Relaxed structures: Ag2CdSiS4

In Ag2CdSiS4, one Cd atom in 4 was replaced by Cr or Pd. All runs used one cell of 32 atoms, in which the atoms and the lattice relaxed.

Cr substituting for Cd in Ag2CdSiS4 (Pmn21), 1 in 4, spin-polarized, relaxed in HSE06:
32
Lattice="0 -7.0004 6.6452 0 6.9416 6.5831 -7.7398 0.0294 -6.6141" pbc="T T T"
Ag -5.832 1.276 -3.265
S -5.587 -1.184 -2.489
Ag -5.828 -1.218 0.036
Ag -1.834 -1.17 -0.037
Cd -3.868 2.517 0.065
S -6.007 -5.716 0.841
S -6.005 1.243 0.782
S -1.733 1.255 0.81
S -3.926 4.741 1.248
S -3.814 -2.23 1.279
Ag -5.838 1.046 3.324
Ag -1.908 1.247 3.349
Si -3.834 -2.332 3.405
Si -3.905 4.639 3.374
Cd 0 -2.495 3.496
S -2.09 5.568 4.029
S -5.65 -1.403 4.06
S -2.152 -1.214 4.125
S -3.945 2.647 4.12
S -3.795 -4.324 4.151
S 0 -4.733 4.649
S 0 2.406 4.63
Ag -5.906 -1.199 6.577
Ag -1.912 -1.247 6.65
Cd -3.872 2.488 6.679
Si 0 -4.681 6.777
Si 0 2.29 6.761
S -1.734 1.213 7.396
S 0 -2.69 7.542
S 0 4.263 7.535
Ag -1.902 1.017 9.938
Cr 0 -2.563 10.027

Cr substituting for Cd in Ag2CdSiS4 (Pmn21), 1 in 4, spin-polarized, relaxed in PBEsol:
32
Lattice="0 -6.8178 6.5932 0 6.7216 6.4905 -7.6482 0.0481 -6.5419" pbc="T T T"
Ag -5.819 1.308 -3.253
S -5.52 -1.07 -2.423
Ag -1.786 -1.163 -0.085
Ag -5.748 -1.233 0.02
Cd -3.826 2.438 0.038
S -5.91 1.159 0.809
S -1.734 1.179 0.821
S -5.914 -5.591 0.873
S -3.746 -2.116 1.241
S -3.903 4.653 1.19
Ag -5.802 0.99 3.287
Ag -1.83 1.26 3.289
Si -3.86 4.501 3.319
Si -3.789 -2.269 3.37
Cd 0 -2.382 3.497
S -5.646 -1.389 4.015
S -3.909 2.493 4.048
S -2.003 5.381 3.964
S -3.739 -4.277 4.1
S -2.128 -1.119 4.119
S 0 -4.618 4.603
S 0 2.339 4.577
Ag -5.862 -1.211 6.457
Ag -1.901 -1.281 6.562
Cd -3.822 2.39 6.58
Si 0 -4.564 6.737
Si 0 2.189 6.719
S -1.739 1.11 7.351
S 0 -2.561 7.509
S 0 4.175 7.471
Ag -1.846 0.942 9.829
Cr 0 -2.549 9.895

Cr substituting for Cd in Ag2CdSiS4 (Pmn21), 1 in 4, spin-polarized, relaxed in r2SCAN:
32
Lattice="0 -6.954 6.6595 0 6.867 6.5671 -7.7003 0.0435 -6.6133" pbc="T T T"
Ag -5.834 1.299 -3.279
S -5.552 -1.131 -2.469
Ag -1.792 -1.169 -0.068
Ag -5.795 -1.236 0.028
Cd -3.85 2.497 0.044
S -5.965 1.21 0.789
S -1.732 1.227 0.816
S -5.968 -5.684 0.862
S -3.924 4.719 1.234
S -3.776 -2.191 1.281
Ag -5.831 1.011 3.313
Ag -1.866 1.256 3.334
Si -3.811 -2.315 3.404
Si -3.889 4.596 3.358
Cd 0 -2.454 3.53
S -2.056 5.502 4.011
S -3.763 -4.311 4.146
S -5.644 -1.408 4.058
S -2.149 -1.174 4.144
S -3.937 2.599 4.1
S 0 2.391 4.643
S 0 -4.699 4.67
Ag -5.908 -1.213 6.546
Ag -1.905 -1.28 6.641
Cd -3.851 2.454 6.657
Si 0 -4.658 6.798
Si 0 2.247 6.777
S -1.735 1.167 7.403
S 0 -2.665 7.571
S 0 4.219 7.556
Ag -1.869 0.967 9.927
Cr 0 -2.576 10.022

Pd substituting for Cd in Ag2CdSiS4 (Pmn21), 1 in 4, relaxed in HSE06:
32
Lattice="0 -6.849 6.5679 0 6.9713 6.695 -7.7631 -0.0612 -6.6314" pbc="T T T"
Ag -5.925 1.317 -3.26
S -5.615 -1.221 -2.577
Ag -5.979 -1.249 -0.057
Ag -1.902 -1.167 0.047
Cd -3.842 2.477 0.086
S -6.043 1.239 0.706
S -6.033 -5.692 0.769
S -1.73 1.218 0.833
S -3.911 -2.217 1.243
S -3.852 4.693 1.307
Ag -5.901 0.981 3.265
Si -3.804 -2.327 3.354
Ag -1.838 1.378 3.371
Si -3.959 4.583 3.417
Cd 0 -2.467 3.491
S -3.769 -4.318 4.082
S -2.148 -1.159 4.054
S -3.995 2.592 4.145
S -5.55 -1.363 4.176
S -2.213 5.548 4.239
S 0 -4.729 4.548
S 0 2.733 4.606
Ag -1.784 -1.188 6.575
Si 0 -4.568 6.69
Ag -5.861 -1.106 6.678
Cd -3.921 2.538 6.718
Si 0 2.439 6.758
S -1.72 1.301 7.338
S 0 -2.659 7.528
S 0 4.357 7.634
Ag -1.862 1.042 9.897
Pd 0 -1.882 10.518

Pd substituting for Cd in Ag2CdSiS4 (Pmn21), 1 in 4, relaxed in PBEsol:
32
Lattice="0 -6.7466 6.5298 0 6.732 6.515 -7.6798 0.0073 -6.5224" pbc="T T T"
Ag -5.89 1.286 -3.193
S -5.572 -1.11 -2.457
Ag -5.92 -1.279 -0.025
Ag -1.822 -1.16 -0.001
Cd -3.811 2.405 0.022
S -5.954 1.159 0.713
S -1.737 1.167 0.844
S -5.943 -5.572 0.851
S -3.837 -2.111 1.191
Ag -5.892 0.919 3.2
Si -3.75 -2.288 3.307
Ag -1.79 1.279 3.33
Si -3.93 4.452 3.299
Cd 0 -2.408 3.48
S -3.719 -4.304 4.006
S -3.96 2.435 3.998
S -5.505 -1.33 4.111
S -2.108 -1.117 4.066
S -2.175 5.409 4.104
S 0 -4.639 4.544
S 0 2.572 4.466
Ag -1.759 -1.286 6.497
Ag -5.857 -1.167 6.521
Cd -3.869 2.398 6.544
Si 0 2.272 6.609
Si 0 -4.501 6.696
S -1.726 1.151 7.236
S 0 4.208 7.48
S 0 -2.585 7.584
S -3.843 -2.119 7.713
Ag -1.788 0.912 9.723
Pd 0 -1.929 10.242

Pd substituting for Cd in Ag2CdSiS4 (Pmn21), 1 in 4, relaxed in r2SCAN:
32
Lattice="0 -6.8368 6.5735 0 6.8967 6.6359 -7.7268 -0.03 -6.6047" pbc="T T T"
Ag -5.943 1.311 -3.232
S -5.592 -1.172 -2.535
Ag -5.983 -1.28 -0.047
Ag -1.833 -1.176 0.014
Cd -3.823 2.465 0.048
S -6.004 1.206 0.693
S -5.991 -5.675 0.81
S -1.735 1.192 0.841
S -3.875 -2.177 1.226
S -3.852 4.69 1.258
Ag -5.913 0.949 3.229
Si -3.778 -2.317 3.336
Ag -1.784 1.341 3.373
Si -3.949 4.55 3.367
Cd 0 -2.45 3.526
S -3.744 -4.319 4.049
S -2.135 -1.142 4.069
S -3.983 2.548 4.08
S -5.511 -1.339 4.161
S -2.215 5.528 4.192
S 0 -4.712 4.579
S 0 2.694 4.572
Ag -1.744 -1.25 6.557
Ag -5.894 -1.146 6.619
Si 0 -4.578 6.725
Si 0 2.372 6.715
Cd -3.904 2.495 6.653
S -1.723 1.236 7.298
S 0 -2.675 7.599
S 0 4.281 7.618
Ag -1.814 0.979 9.833
Pd 0 -1.878 10.461
